Relaxed point defects in ZnSc3Cu2N (Fd-3m)

Each is one defect in a periodic cell, named by the atoms that it adds and removes. Nearby atoms may have rearranged, and its site needn't be the most stable one. Unless it was free, the lattice is the bulk crystal's, which may come from another functional.

One interstitial He atom (Cu16HeN8Sc24Zn8), relaxed in r2SCAN with the lattice free:
57
Lattice="-5.9131 -0.0004 5.9131 5.9134 0 5.9134 0.0004 11.8284 -0.0004" pbc="T T T"
Sc -0.743 7.376 1.461
Sc -1.462 10.334 2.185
Cu 0.564 0.526 2.392
Zn 0.02 2.955 2.936
Zn -2.932 5.91 2.948
N 0.02 8.855 2.937
Cu -2.395 3.485 3.485
Cu -0.53 5.352 3.487
Sc 1.495 7.376 3.7
Sc -1.462 0.736 4.418
Sc 2.219 4.418 4.419
Sc -1.461 8.107 4.418
Sc -3.695 10.334 4.418
Sc 0.772 10.334 4.419
Sc 1.495 1.462 5.008
Sc -4.418 7.376 5.137
Cu -2.393 5.351 5.349
Cu -0.528 3.485 5.351
Cu 3.518 11.268 5.352
N 0.054 0.028 5.934
N 2.936 2.896 5.935
Zn -2.943 2.955 5.9
N -5.893 5.896 5.899
Zn 0.009 5.91 5.888
Zn 2.981 8.843 5.889
N -2.943 8.855 5.899
Zn -5.893 11.797 5.9
Cu -3.488 0.526 6.445
Cu -5.349 2.397 6.444
Cu 2.428 6.445 6.442
Cu 0.563 8.308 6.442
Sc 4.452 4.418 6.651
Sc -1.461 10.334 6.651
Sc -0.872 1.462 7.375
He 1.498 1.459 7.372
Sc 3.862 1.462 7.375
Sc 1.495 3.827 7.375
Sc -4.418 5.137 7.374
Sc -2.18 7.376 7.374
Sc -4.418 9.615 7.375
Sc 1.495 10.925 7.375
Sc -1.46 4.418 8.098
Cu -3.487 2.397 8.305
Cu 0.563 6.444 8.307
Cu 2.428 8.308 8.307
N 2.936 0.028 8.816
N 0.056 2.895 8.814
N -2.943 5.896 8.85
Zn -2.943 11.797 8.85
Zn 0.009 8.842 8.861
Cu -2.393 9.4 9.4
Cu -0.528 11.267 9.398
Sc 1.495 1.462 9.742
Sc -1.461 2.187 10.331
Sc 0.773 4.418 10.33
Sc -1.461 6.645 10.331
Cu -0.53 9.4 11.263
